Relaxed point defects in Ba2In5P5 (Pnma)

Each is one defect in a periodic cell, named by the atoms that it adds and removes. Nearby atoms may have rearranged, and its site needn't be the most stable one. Unless it was free, the lattice is the bulk crystal's, which may come from another functional.

One In vacancy (Ba24In59P60, charge -1), relaxed in r2SCAN+rVV10:
143
Lattice="0 -12.5109 0 -17.3158 0 0 0 0 -17.5192" pbc="T T T"
P -15.189 -9.372 -17.345
P -15.287 -5.21 -17.325
P -15.195 -1.054 -17.34
In -5.679 -9.381 -17.036
In -5.685 -5.215 -17.031
In -5.682 -1.044 -17.033
P -7.138 -11.467 -16.469
In -2.949 -9.387 -16.474
P -7.159 -7.302 -16.471
In -2.952 -5.215 -16.471
P -7.158 -3.129 -16.466
In -2.951 -1.042 -16.471
P -12.041 -11.469 -15.355
Ba -9.45 -9.426 -15.383
Ba -16.93 -7.295 -15.385
Ba -16.941 -3.132 -15.385
Ba -9.448 -0.994 -15.386
Ba -16.945 -11.47 -15.345
In -13.587 -9.422 -15.294
P -12.061 -7.286 -15.347
In -13.644 -5.211 -15.322
P -12.061 -3.137 -15.345
In -13.589 -1.004 -15.292
Ba -9.354 -5.211 -15.245
In -5.907 -11.468 -14.172
P -1.786 -9.377 -14.155
In -5.906 -7.305 -14.179
P -1.783 -5.211 -14.157
In -5.907 -3.124 -14.176
P -1.789 -1.044 -14.152
In -3.211 -11.465 -13.593
In -3.211 -7.296 -13.594
In -3.213 -3.13 -13.592
P -15.402 -9.387 -13.412
P -15.406 -5.213 -13.4
P -15.403 -1.042 -13.411
P -6.75 -9.385 -12.865
P -6.752 -5.215 -12.87
P -6.748 -1.045 -12.865
In -11.877 -11.467 -12.766
In -11.863 -7.302 -12.696
In -11.863 -3.123 -12.695
In -14.539 -11.469 -12.067
P -10.462 -9.386 -12.126
In -14.556 -7.304 -12.093
P -10.466 -5.212 -12.108
In -14.556 -3.122 -12.092
P -10.463 -1.038 -12.126
Ba -0.706 -9.38 -11.025
Ba -0.702 -5.21 -11.025
Ba -0.706 -1.039 -11.023
Ba -8.316 -11.471 -10.897
P -3.4 -11.47 -10.93
In -4.998 -9.386 -10.95
Ba -8.314 -7.305 -10.888
P -3.404 -7.298 -10.932
In -5.003 -5.216 -10.947
Ba -8.313 -3.122 -10.89
P -3.407 -3.133 -10.932
In -4.997 -1.043 -10.949
P -15.853 -11.466 -9.79
In -11.62 -9.392 -9.816
P -15.84 -7.301 -9.801
In -11.623 -5.212 -9.794
P -15.84 -3.125 -9.8
In -11.62 -1.032 -9.816
In -14.351 -9.386 -9.245
In -14.357 -5.213 -9.249
In -14.351 -1.037 -9.245
P -6.644 -9.386 -8.944
P -6.652 -5.214 -8.947
P -6.642 -1.042 -8.943
P -10.653 -11.466 -8.56
P -10.66 -7.301 -8.558
P -10.658 -3.122 -8.558
In -2.945 -11.469 -8.265
In -2.941 -7.294 -8.267
In -2.942 -3.132 -8.267
In -5.677 -11.469 -7.697
P -1.456 -9.381 -7.721
In -5.673 -7.298 -7.709
P -1.447 -5.212 -7.72
In -5.674 -3.131 -7.708
P -1.455 -1.047 -7.72
In -12.297 -11.466 -6.555
P -13.893 -9.387 -6.567
Ba -9.001 -9.378 -6.607
P -13.893 -5.209 -6.581
Ba -9.016 -5.21 -6.597
P -13.894 -1.036 -6.566
Ba -9.001 -1.042 -6.606
Ba -16.59 -11.47 -6.511
Ba -16.579 -7.302 -6.475
In -12.302 -7.302 -6.549
Ba -16.578 -3.125 -6.477
In -12.3 -3.118 -6.549
P -6.835 -11.466 -5.379
In -2.733 -9.376 -5.432
P -6.828 -7.297 -5.395
In -2.731 -5.208 -5.433
P -6.827 -3.129 -5.393
In -2.735 -1.042 -5.431
In -5.42 -9.386 -4.815
In -5.417 -5.214 -4.818
In -5.423 -1.038 -4.813
P -10.547 -11.463 -4.648
P -10.579 -7.32 -4.623
P -10.577 -3.099 -4.622
P -1.864 -11.465 -4.128
P -1.861 -7.29 -4.13
P -1.863 -3.128 -4.127
In -14.024 -9.374 -3.9
In -14.061 -5.21 -3.928
In -14.024 -1.046 -3.899
P -15.51 -11.466 -3.383
P -15.471 -7.303 -3.345
In -11.366 -5.209 -3.317
P -15.47 -3.118 -3.346
In -11.348 -9.44 -3.218
In -11.348 -0.978 -3.217
Ba -7.962 -7.296 -2.266
Ba -7.954 -3.138 -2.257
Ba -8.064 -11.47 -2.201
In -3.616 -11.465 -2.189
P -5.195 -9.381 -2.173
In -3.611 -7.297 -2.192
P -5.184 -5.213 -2.173
In -3.615 -3.127 -2.192
Ba -0.352 -1.065 -2.151
P -5.195 -1.039 -2.17
Ba -0.352 -9.354 -2.148
Ba -0.304 -5.211 -2.128
In -14.226 -7.243 -1.067
In -14.226 -3.175 -1.065
In -14.567 -11.47 -1.039
P -10.067 -9.352 -1.029
P -10.086 -5.212 -1.03
P -10.063 -1.074 -1.033
In -11.501 -7.329 -0.502
In -11.5 -3.096 -0.502
P -1.949 -11.47 -0.19
P -1.958 -7.298 -0.187
P -1.963 -3.129 -0.187

One In vacancy (Ba24In59P60, charge -3), relaxed in r2SCAN+rVV10:
143
Lattice="0 -12.5109 0 -17.3158 0 0 0 0 -17.5192" pbc="T T T"
P -15.281 -9.408 -17.341
P -15.306 -5.212 -17.317
P -15.283 -1.014 -17.344
In -5.709 -9.376 -17.032
In -5.701 -5.214 -17.023
In -5.709 -1.049 -17.032
P -7.165 -11.468 -16.461
In -2.974 -9.382 -16.476
P -7.185 -7.297 -16.456
In -2.96 -5.214 -16.479
P -7.183 -3.131 -16.455
In -2.975 -1.049 -16.476
Ba -16.917 -11.467 -15.441
P -12.093 -11.469 -15.364
Ba -9.512 -9.432 -15.421
Ba -16.929 -7.311 -15.4
Ba -16.926 -3.111 -15.4
Ba -9.51 -0.99 -15.42
In -13.668 -9.411 -15.343
P -12.088 -7.294 -15.349
In -13.663 -5.213 -15.324
Ba -9.403 -5.21 -15.27
P -12.086 -3.132 -15.347
In -13.669 -1.016 -15.347
In -5.914 -11.467 -14.175
P -1.797 -9.383 -14.166
In -5.911 -7.302 -14.178
P -1.792 -5.21 -14.162
In -5.911 -3.125 -14.177
P -1.798 -1.039 -14.167
In -3.215 -11.467 -13.601
In -3.211 -7.295 -13.599
In -3.213 -3.128 -13.6
P -15.423 -9.391 -13.374
P -15.411 -5.216 -13.38
P -15.421 -1.038 -13.375
P -6.739 -9.384 -12.853
P -6.747 -5.214 -12.859
P -6.739 -1.043 -12.853
In -11.887 -11.467 -12.781
In -11.866 -7.307 -12.711
In -11.867 -3.119 -12.71
P -10.454 -9.388 -12.141
In -14.552 -7.311 -12.08
P -10.463 -5.212 -12.118
In -14.553 -3.121 -12.082
P -10.456 -1.038 -12.14
In -14.536 -11.47 -12.048
Ba -0.665 -9.383 -11.051
Ba -0.664 -1.036 -11.053
In -4.98 -9.386 -10.951
Ba -0.677 -5.21 -11.04
Ba -8.317 -11.469 -10.902
P -3.38 -11.471 -10.93
Ba -8.312 -7.305 -10.895
P -3.385 -7.297 -10.931
In -4.987 -5.214 -10.948
Ba -8.312 -3.121 -10.895
P -3.385 -3.132 -10.932
In -4.98 -1.044 -10.949
P -15.846 -11.465 -9.77
In -11.626 -9.394 -9.837
P -15.832 -7.294 -9.783
In -11.62 -5.21 -9.803
P -15.833 -3.127 -9.785
In -11.625 -1.028 -9.835
In -14.346 -9.385 -9.228
In -14.348 -5.21 -9.23
In -14.347 -1.037 -9.228
P -6.642 -5.213 -8.952
P -6.631 -9.385 -8.947
P -6.631 -1.042 -8.945
P -10.653 -11.465 -8.565
P -10.654 -7.305 -8.568
P -10.653 -3.118 -8.566
In -2.926 -11.469 -8.263
In -2.924 -7.295 -8.262
In -2.925 -3.13 -8.263
In -5.661 -11.468 -7.697
P -1.447 -9.38 -7.71
In -5.659 -7.294 -7.713
P -1.433 -5.212 -7.71
In -5.659 -3.133 -7.711
P -1.445 -1.047 -7.712
In -12.302 -11.465 -6.553
P -13.887 -9.378 -6.578
Ba -9.004 -9.381 -6.606
P -13.882 -5.21 -6.571
Ba -9.022 -5.211 -6.603
P -13.888 -1.043 -6.579
Ba -9.003 -1.039 -6.606
Ba -16.574 -11.471 -6.463
In -12.292 -7.304 -6.544
In -12.292 -3.117 -6.543
Ba -16.557 -7.308 -6.449
Ba -16.556 -3.12 -6.448
P -6.834 -11.467 -5.387
In -2.73 -9.379 -5.417
P -6.826 -7.29 -5.408
In -2.713 -5.21 -5.415
P -6.827 -3.136 -5.405
In -2.73 -1.041 -5.418
In -5.424 -9.381 -4.817
In -5.407 -5.213 -4.819
In -5.425 -1.044 -4.817
P -10.554 -11.465 -4.643
P -10.565 -7.332 -4.625
P -10.563 -3.087 -4.625
P -1.897 -11.465 -4.105
P -1.857 -7.3 -4.111
P -1.855 -3.12 -4.113
In -14.074 -9.435 -3.885
In -14.05 -5.213 -3.888
In -14.076 -0.991 -3.886
P -15.539 -11.469 -3.403
P -15.461 -7.299 -3.344
In -11.353 -5.21 -3.342
P -15.461 -3.128 -3.343
In -11.399 -9.465 -3.195
In -11.401 -0.956 -3.194
Ba -7.969 -7.28 -2.274
Ba -7.971 -3.151 -2.272
Ba -8.094 -11.471 -2.203
In -3.648 -11.469 -2.191
P -5.223 -9.377 -2.171
In -3.619 -7.304 -2.19
P -5.193 -5.21 -2.172
In -3.618 -3.118 -2.193
P -5.228 -1.048 -2.17
Ba -0.258 -9.411 -2.107
Ba -0.298 -5.213 -2.124
Ba -0.259 -1.013 -2.108
In -13.72 -11.464 -1.053
P -10.038 -9.312 -1.047
In -14.313 -7.32 -1
P -10.117 -5.21 -1.034
In -14.312 -3.102 -0.999
P -10.038 -1.109 -1.047
In -11.559 -7.331 -0.538
In -11.559 -3.091 -0.536
P -2.005 -11.469 -0.187
P -1.978 -7.302 -0.19
P -1.977 -3.127 -0.192

One In vacancy (Ba24In59P60, charge -2, atomic moments summing to 0.5 μB), relaxed in r2SCAN+rVV10:
143
Lattice="0 -12.5109 0 -17.3158 0 0 0 0 -17.5192" pbc="T T T"
P -15.228 -9.401 -17.346
P -15.289 -5.211 -17.321
P -15.233 -1.024 -17.343
In -5.693 -9.379 -17.036
In -5.691 -5.214 -17.029
In -5.693 -1.048 -17.034
P -7.149 -11.469 -16.466
In -2.96 -9.382 -16.476
P -7.171 -7.299 -16.465
In -2.952 -5.215 -16.478
P -7.169 -3.13 -16.462
In -2.961 -1.048 -16.473
Ba -16.922 -11.469 -15.397
P -12.063 -11.469 -15.361
Ba -9.479 -9.426 -15.402
Ba -16.921 -7.304 -15.395
Ba -16.927 -3.121 -15.395
Ba -9.478 -0.994 -15.403
In -13.624 -9.416 -15.318
P -12.071 -7.29 -15.345
In -13.649 -5.212 -15.319
Ba -9.375 -5.211 -15.255
P -12.072 -3.135 -15.344
In -13.626 -1.011 -15.317
In -5.909 -11.468 -14.174
P -1.788 -9.38 -14.162
In -5.908 -7.304 -14.18
P -1.781 -5.211 -14.163
In -5.907 -3.125 -14.178
P -1.791 -1.042 -14.16
In -3.211 -11.466 -13.599
In -3.208 -7.295 -13.598
In -3.209 -3.131 -13.598
P -15.411 -9.387 -13.393
P -15.409 -5.214 -13.391
P -15.414 -1.042 -13.393
P -6.748 -9.385 -12.862
P -6.751 -5.216 -12.869
P -6.748 -1.044 -12.864
In -11.886 -11.468 -12.777
In -11.867 -7.306 -12.702
In -11.868 -3.12 -12.701
In -14.54 -11.47 -12.06
P -10.464 -9.389 -12.133
In -14.556 -7.305 -12.086
P -10.469 -5.212 -12.111
In -14.557 -3.122 -12.086
P -10.465 -1.036 -12.132
In -4.991 -9.386 -10.954
Ba -0.686 -9.38 -11.038
Ba -0.691 -5.21 -11.033
In -4.992 -1.044 -10.953
Ba -0.686 -1.04 -11.037
Ba -8.321 -11.47 -10.902
P -3.393 -11.471 -10.931
Ba -8.319 -7.305 -10.893
P -3.399 -7.295 -10.933
In -5 -5.213 -10.949
Ba -8.318 -3.122 -10.895
P -3.398 -3.133 -10.934
P -15.853 -11.466 -9.781
In -11.627 -9.395 -9.825
P -15.838 -7.297 -9.792
In -11.626 -5.212 -9.796
P -15.838 -3.126 -9.793
In -11.627 -1.029 -9.824
In -14.354 -9.387 -9.237
In -14.356 -5.211 -9.236
In -14.354 -1.036 -9.235
P -6.641 -9.385 -8.948
P -6.652 -5.213 -8.95
P -6.64 -1.043 -8.947
P -10.656 -11.467 -8.56
P -10.663 -7.304 -8.558
P -10.662 -3.12 -8.559
In -2.935 -11.468 -8.266
In -2.933 -7.295 -8.267
In -2.933 -3.13 -8.267
In -5.672 -11.469 -7.699
P -1.45 -9.381 -7.717
In -5.669 -7.295 -7.712
P -1.441 -5.213 -7.716
In -5.669 -3.132 -7.712
P -1.45 -1.046 -7.717
In -12.303 -11.465 -6.552
P -13.893 -9.382 -6.574
Ba -9.008 -9.378 -6.601
P -13.892 -5.21 -6.574
Ba -9.027 -5.21 -6.595
P -13.893 -1.039 -6.573
Ba -9.008 -1.042 -6.601
Ba -16.584 -11.472 -6.474
Ba -16.572 -7.304 -6.462
In -12.301 -7.303 -6.539
Ba -16.571 -3.122 -6.462
In -12.301 -3.118 -6.541
P -6.835 -11.466 -5.382
In -2.731 -9.376 -5.426
P -6.83 -7.292 -5.401
In -2.72 -5.208 -5.424
P -6.829 -3.134 -5.4
In -2.731 -1.042 -5.426
In -5.423 -9.382 -4.816
In -5.411 -5.213 -4.818
In -5.424 -1.042 -4.816
P -10.556 -11.463 -4.642
P -10.576 -7.326 -4.618
P -10.576 -3.092 -4.618
P -1.882 -11.464 -4.12
P -1.853 -7.296 -4.123
P -1.853 -3.123 -4.121
In -14.055 -9.409 -3.899
In -14.054 -5.211 -3.905
In -14.056 -1.012 -3.899
P -15.522 -11.467 -3.383
P -15.461 -7.302 -3.345
In -11.36 -5.209 -3.325
P -15.461 -3.121 -3.344
In -11.38 -9.454 -3.2
In -11.38 -0.965 -3.2
Ba -7.967 -7.289 -2.268
Ba -7.962 -3.145 -2.264
Ba -8.078 -11.471 -2.201
In -3.629 -11.466 -2.192
P -5.208 -9.379 -2.173
In -3.61 -7.302 -2.194
P -5.184 -5.212 -2.173
In -3.612 -3.122 -2.196
P -5.207 -1.043 -2.171
Ba -0.292 -9.393 -2.124
Ba -0.294 -5.212 -2.128
Ba -0.292 -1.029 -2.123
In -14.103 -11.469 -1.065
P -10.054 -9.332 -1.036
In -14.268 -7.288 -1.029
P -10.1 -5.211 -1.029
In -14.269 -3.133 -1.027
P -10.05 -1.092 -1.039
In -11.529 -7.328 -0.517
In -11.53 -3.095 -0.518
P -1.981 -11.469 -0.187
P -1.961 -7.3 -0.192
P -1.965 -3.128 -0.193

One P vacancy (Ba24In60P59, charge +1), relaxed in r2SCAN+rVV10:
143
Lattice="0 -12.5109 0 -17.3158 0 0 0 0 -17.5192" pbc="T T T"
P -15.301 -9.385 -17.304
P -15.269 -5.215 -17.305
P -15.301 -1.043 -17.304
In -5.702 -9.378 -17.042
In -5.704 -5.213 -17.046
In -5.703 -1.046 -17.042
P -7.19 -11.468 -16.501
In -2.974 -9.382 -16.487
P -7.195 -7.297 -16.497
In -2.974 -5.215 -16.485
P -7.195 -3.129 -16.495
In -2.975 -1.048 -16.486
Ba -16.974 -11.469 -15.384
Ba -16.964 -7.295 -15.384
Ba -16.963 -3.134 -15.383
P -12.062 -11.472 -15.325
In -13.664 -9.394 -15.299
Ba -9.364 -9.385 -15.255
P -12.058 -7.319 -15.312
In -13.635 -5.212 -15.292
P -12.053 -3.111 -15.303
In -13.664 -1.041 -15.298
Ba -9.368 -5.209 -15.236
Ba -9.36 -1.034 -15.242
In -5.91 -11.467 -14.221
P -1.819 -9.378 -14.167
In -5.921 -7.284 -14.209
P -1.815 -5.211 -14.164
In -5.92 -3.138 -14.209
P -1.821 -1.044 -14.167
In -3.229 -11.467 -13.603
In -3.235 -7.295 -13.606
In -3.235 -3.129 -13.606
P -15.428 -9.384 -13.383
P -15.393 -5.218 -13.373
P -15.433 -1.049 -13.382
P -6.776 -9.38 -12.91
P -6.786 -5.213 -12.889
P -6.775 -1.047 -12.908
In -11.903 -11.467 -12.668
In -11.871 -7.308 -12.661
In -11.88 -3.102 -12.638
In -14.593 -11.473 -12.076
In -14.572 -7.314 -12.067
P -10.479 -5.207 -12.089
In -14.578 -3.121 -12.062
P -10.46 -9.42 -12.034
P -10.475 -0.997 -12.007
Ba -8.243 -11.47 -10.965
In -5.028 -9.377 -10.97
Ba -0.753 -9.376 -11.05
In -5.034 -5.213 -10.964
Ba -0.75 -5.213 -11.041
In -5.028 -1.05 -10.968
Ba -0.754 -1.045 -11.047
P -3.447 -11.468 -10.947
Ba -8.316 -7.295 -10.88
P -3.445 -7.297 -10.947
Ba -8.32 -3.128 -10.878
P -3.445 -3.13 -10.948
P -15.901 -11.473 -9.801
In -11.799 -9.268 -9.84
P -15.88 -7.29 -9.797
In -11.672 -5.202 -9.798
P -15.889 -3.138 -9.787
In -11.747 -1.047 -9.747
In -14.494 -9.395 -9.171
In -14.398 -5.21 -9.222
In -14.474 -1.046 -9.184
P -6.679 -9.396 -8.959
P -6.669 -5.212 -8.952
P -6.679 -1.028 -8.956
P -10.689 -7.319 -8.555
P -10.688 -3.097 -8.55
In -2.939 -11.467 -8.279
In -2.954 -7.302 -8.278
In -2.956 -3.123 -8.279
In -5.663 -11.467 -7.72
P -1.458 -9.381 -7.736
In -5.683 -7.302 -7.726
P -1.477 -5.212 -7.736
In -5.684 -3.125 -7.723
P -1.463 -1.046 -7.734
In -12.181 -11.498 -6.914
P -13.871 -9.428 -6.589
Ba -8.977 -9.349 -6.593
P -13.912 -5.217 -6.566
Ba -9.009 -5.209 -6.624
Ba -8.974 -1.079 -6.588
P -13.899 -1.024 -6.583
Ba -16.607 -7.293 -6.465
In -12.332 -7.307 -6.548
In -12.334 -3.123 -6.546
Ba -16.607 -11.475 -6.445
Ba -16.618 -3.133 -6.449
P -6.827 -11.467 -5.412
In -2.722 -9.376 -5.438
P -6.834 -7.299 -5.406
In -2.726 -5.208 -5.435
P -6.836 -3.13 -5.402
In -2.726 -1.04 -5.438
P -10.537 -11.467 -4.784
In -5.408 -9.383 -4.84
In -5.414 -5.214 -4.843
In -5.412 -1.045 -4.84
P -10.549 -7.291 -4.649
P -10.555 -3.132 -4.646
P -1.879 -11.465 -4.128
P -1.867 -7.291 -4.129
P -1.868 -3.126 -4.128
In -14.066 -9.42 -3.932
In -14.077 -5.213 -3.908
In -14.066 -1.009 -3.93
In -11.37 -9.419 -3.391
P -15.464 -7.318 -3.351
In -11.37 -1.006 -3.387
P -15.502 -11.47 -3.332
In -11.389 -5.213 -3.315
P -15.465 -3.112 -3.344
Ba -7.905 -11.473 -2.283
Ba -7.93 -7.297 -2.27
Ba -7.931 -3.136 -2.268
In -3.634 -11.467 -2.204
P -5.219 -9.378 -2.188
In -3.627 -7.293 -2.206
P -5.22 -5.21 -2.19
In -3.627 -3.129 -2.206
P -5.22 -1.046 -2.188
Ba -0.333 -9.38 -2.122
Ba -0.31 -5.212 -2.123
Ba -0.334 -1.042 -2.119
P -10.112 -9.399 -1.075
P -10.108 -1.029 -1.072
In -14.331 -11.469 -1.022
In -14.319 -7.31 -1.028
P -10.112 -5.213 -1.027
In -14.315 -3.118 -1.023
In -11.598 -11.472 -0.493
In -11.587 -7.315 -0.494
In -11.584 -3.111 -0.487
P -1.999 -11.469 -0.195
P -1.991 -7.297 -0.198
P -1.991 -3.132 -0.198

One P vacancy (Ba24In60P59, charge -1), relaxed in r2SCAN+rVV10:
143
Lattice="0 -12.5109 0 -17.3158 0 0 0 0 -17.5192" pbc="T T T"
P -15.31 -9.38 -17.321
P -15.282 -5.226 -17.32
P -15.303 -1.039 -17.318
In -5.722 -9.375 -17.042
In -5.722 -5.196 -17.043
In -5.723 -1.041 -17.042
P -7.205 -11.467 -16.493
In -2.992 -9.384 -16.481
P -7.201 -7.283 -16.495
In -2.989 -5.209 -16.485
P -7.218 -3.117 -16.485
In -2.99 -1.049 -16.488
Ba -16.978 -11.464 -15.399
Ba -16.972 -7.292 -15.397
Ba -16.966 -3.129 -15.402
P -12.069 -11.465 -15.311
In -13.661 -9.375 -15.316
Ba -9.381 -9.366 -15.274
P -12.065 -7.291 -15.338
In -13.64 -5.202 -15.304
P -12.056 -3.091 -15.274
In -13.67 -1.026 -15.303
Ba -9.4 -5.208 -15.214
Ba -9.39 -1.012 -15.17
In -5.919 -11.462 -14.212
P -1.828 -9.378 -14.165
In -5.924 -7.268 -14.206
P -1.819 -5.201 -14.171
In -5.933 -3.124 -14.199
P -1.823 -1.045 -14.175
In -3.233 -11.471 -13.601
In -3.235 -7.288 -13.604
In -3.241 -3.124 -13.6
P -15.445 -9.376 -13.419
P -15.42 -5.206 -13.406
P -15.453 -1.038 -13.405
P -6.745 -9.364 -12.905
P -6.795 -5.199 -12.881
P -6.801 -1.037 -12.899
In -11.91 -11.378 -12.61
In -11.882 -7.302 -12.621
In -11.907 -3.03 -12.561
P -10.42 -9.335 -12.207
In -14.612 -11.465 -12.089
In -14.578 -7.304 -12.102
P -10.507 -5.16 -12.098
In -14.614 -3.118 -12.075
P -10.549 -0.93 -11.861
Ba -8.287 -11.395 -10.951
In -5.007 -9.37 -10.975
Ba -0.696 -9.379 -11.025
In -5.034 -5.203 -10.963
Ba -0.708 -5.236 -11.035
In -5.041 -1.04 -10.967
Ba -0.723 -1.034 -11.04
P -3.438 -11.473 -10.948
Ba -8.35 -7.276 -10.885
P -3.432 -7.285 -10.95
Ba -8.368 -3.097 -10.855
P -3.446 -3.121 -10.948
P -15.876 -11.449 -9.803
P -15.805 -7.336 -9.809
In -11.647 -5.17 -9.77
P -15.919 -3.148 -9.797
In -11.181 -9.638 -9.595
In -14.109 -9.423 -9.371
In -11.682 -0.866 -9.445
In -14.382 -5.213 -9.261
In -14.461 -1.06 -9.235
P -6.654 -9.37 -8.968
P -6.669 -5.195 -8.957
P -6.688 -1.012 -8.957
P -10.64 -7.212 -8.567
P -10.693 -3.097 -8.511
In -2.943 -11.477 -8.281
In -2.957 -7.31 -8.28
In -2.951 -3.134 -8.281
In -5.671 -11.451 -7.73
P -1.469 -9.392 -7.729
In -5.686 -7.284 -7.73
P -1.473 -5.236 -7.73
In -5.688 -3.112 -7.728
P -1.466 -1.053 -7.726
In -12.19 -11.732 -6.87
P -13.763 -9.515 -6.647
Ba -9.008 -9.331 -6.644
Ba -16.505 -7.362 -6.571
In -12.29 -7.344 -6.593
P -13.903 -5.268 -6.579
Ba -9.03 -5.196 -6.62
Ba -8.998 -1.072 -6.596
Ba -16.534 -11.489 -6.522
In -12.367 -3.144 -6.541
P -14.071 -1.155 -6.542
Ba -16.631 -3.178 -6.44
P -6.839 -11.453 -5.424
In -2.725 -9.38 -5.434
P -6.842 -7.293 -5.412
In -2.733 -5.222 -5.438
P -6.843 -3.119 -5.404
In -2.734 -1.037 -5.438
In -5.419 -9.375 -4.85
In -5.427 -5.206 -4.848
In -5.425 -1.03 -4.849
P -10.521 -11.489 -4.742
P -10.547 -7.299 -4.632
P -10.584 -3.126 -4.625
P -1.887 -11.468 -4.122
P -1.881 -7.296 -4.121
P -1.89 -3.13 -4.126
In -14.055 -9.441 -4.009
In -14.094 -5.234 -3.932
In -14.101 -1.037 -3.924
In -11.382 -9.428 -3.379
P -15.479 -7.344 -3.395
In -11.401 -1.009 -3.352
P -15.513 -11.469 -3.349
In -11.409 -5.222 -3.309
P -15.488 -3.146 -3.322
Ba -7.951 -11.472 -2.3
Ba -7.966 -7.3 -2.285
Ba -7.971 -3.129 -2.276
In -3.651 -11.463 -2.21
P -5.243 -9.376 -2.19
In -3.65 -7.292 -2.212
P -5.247 -5.207 -2.19
In -3.65 -3.128 -2.21
P -5.242 -1.041 -2.19
Ba -0.336 -9.383 -2.138
Ba -0.319 -5.228 -2.135
Ba -0.333 -1.046 -2.134
P -10.13 -9.394 -1.068
In -14.324 -7.318 -1.073
In -14.333 -11.458 -1.047
P -10.126 -5.209 -1.021
In -14.32 -3.13 -1.023
P -10.12 -1.03 -1.038
In -11.61 -11.469 -0.465
In -11.608 -7.308 -0.482
In -11.595 -3.108 -0.453
P -2.015 -11.469 -0.2
P -2.015 -7.298 -0.199
P -2.004 -3.131 -0.209

One P vacancy (Ba24In60P59, charge -3), relaxed in r2SCAN+rVV10:
143
Lattice="0 -12.5109 0 -17.3158 0 0 0 0 -17.5192" pbc="T T T"
In -11.439 -11.479 -17.386
P -15.307 -5.217 -17.312
P -15.277 -1.03 -17.254
P -15.251 -9.409 -17.232
In -5.73 -9.385 -17.047
In -5.719 -5.212 -17.042
In -5.73 -1.039 -17.046
P -7.206 -11.466 -16.495
In -2.999 -9.386 -16.491
P -7.202 -7.296 -16.489
In -2.981 -5.216 -16.487
P -7.203 -3.129 -16.49
In -3 -1.047 -16.489
Ba -16.903 -11.474 -15.367
Ba -16.918 -7.323 -15.375
P -12.056 -7.245 -15.361
P -12.067 -3.188 -15.364
Ba -16.912 -3.106 -15.374
Ba -9.486 -9.368 -15.321
In -13.647 -5.219 -15.314
Ba -9.449 -5.205 -15.252
Ba -9.491 -1.043 -15.32
In -13.469 -9.566 -15.174
In -13.474 -0.857 -15.205
In -5.938 -11.47 -14.209
P -1.834 -9.384 -14.188
In -5.93 -7.296 -14.203
P -1.807 -5.212 -14.179
In -5.929 -3.132 -14.204
P -1.836 -1.042 -14.189
In -3.242 -11.468 -13.62
In -3.232 -7.293 -13.615
In -3.232 -3.134 -13.615
P -15.409 -5.221 -13.373
P -15.561 -9.362 -13.311
P -15.565 -1.08 -13.308
In -12.162 -11.446 -13.096
P -6.766 -9.383 -12.886
P -6.78 -5.214 -12.885
P -6.77 -1.047 -12.886
In -11.873 -7.311 -12.732
In -11.878 -3.108 -12.739
P -10.542 -9.458 -12.194
P -10.554 -0.951 -12.21
In -14.569 -7.328 -12.08
P -10.485 -5.209 -12.11
In -14.571 -3.111 -12.083
In -14.702 -11.48 -12.018
Ba -0.699 -9.374 -11.06
Ba -0.663 -5.21 -11.073
Ba -0.701 -1.047 -11.058
In -5.006 -9.382 -10.977
In -5.02 -5.213 -10.978
In -5.008 -1.046 -10.978
Ba -8.359 -11.469 -10.944
P -3.416 -11.469 -10.949
Ba -8.366 -7.321 -10.937
P -3.415 -7.291 -10.949
Ba -8.373 -3.101 -10.939
P -3.415 -3.137 -10.949
In -11.685 -9.437 -9.888
In -11.688 -0.982 -9.896
P -15.854 -7.292 -9.763
In -11.657 -5.21 -9.82
P -15.852 -3.135 -9.765
P -15.941 -11.467 -9.681
In -14.398 -9.403 -9.235
In -14.374 -5.213 -9.231
In -14.399 -1.022 -9.234
P -6.659 -9.384 -8.976
P -6.677 -5.21 -8.984
P -6.659 -1.042 -8.976
P -10.677 -11.468 -8.585
P -10.7 -7.33 -8.61
P -10.704 -3.089 -8.613
In -2.938 -11.468 -8.285
In -2.945 -7.294 -8.282
In -2.945 -3.131 -8.282
In -5.675 -11.469 -7.737
P -1.467 -9.379 -7.712
In -5.686 -7.291 -7.743
P -1.455 -5.212 -7.723
In -5.685 -3.132 -7.743
P -1.465 -1.048 -7.715
Ba -9.014 -9.379 -6.65
Ba -9.033 -5.211 -6.664
Ba -9.014 -1.042 -6.651
In -12.315 -11.466 -6.574
P -13.91 -9.386 -6.568
In -12.313 -7.308 -6.574
P -13.897 -5.211 -6.563
In -12.315 -3.113 -6.575
P -13.911 -1.035 -6.569
Ba -16.58 -7.3 -6.465
Ba -16.579 -3.126 -6.469
Ba -16.609 -11.47 -6.411
P -6.839 -11.468 -5.421
In -2.731 -9.379 -5.423
P -6.841 -7.29 -5.423
In -2.72 -5.211 -5.425
P -6.841 -3.132 -5.425
In -2.73 -1.039 -5.425
In -5.429 -9.381 -4.845
In -5.419 -5.21 -4.845
In -5.427 -1.045 -4.844
P -10.546 -11.466 -4.674
P -10.555 -7.309 -4.671
P -10.554 -3.111 -4.672
P -1.866 -11.464 -4.114
P -1.858 -7.301 -4.116
P -1.862 -3.12 -4.118
In -14.058 -9.396 -3.892
In -14.056 -5.217 -3.882
In -14.061 -1.038 -3.893
In -11.357 -5.211 -3.356
P -15.448 -11.472 -3.282
In -11.374 -9.42 -3.287
P -15.466 -7.306 -3.317
P -15.467 -3.13 -3.324
In -11.378 -1.001 -3.286
Ba -8.016 -11.473 -2.279
Ba -7.954 -7.294 -2.28
Ba -7.956 -3.142 -2.283
In -3.634 -11.465 -2.203
P -5.227 -9.381 -2.195
In -3.627 -7.302 -2.204
P -5.214 -5.212 -2.193
In -3.631 -3.122 -2.205
P -5.229 -1.039 -2.194
Ba -0.261 -9.398 -2.062
Ba -0.31 -5.214 -2.109
Ba -0.271 -1.032 -2.072
P -10.071 -9.357 -1.084
P -10.095 -5.215 -1.071
P -10.07 -1.075 -1.087
In -14.104 -11.478 -0.954
In -14.313 -7.338 -0.96
In -14.32 -3.094 -0.963
In -11.567 -7.309 -0.495
In -11.57 -3.123 -0.497
P -2.008 -11.47 -0.193
P -1.998 -7.303 -0.195
P -2 -3.13 -0.198
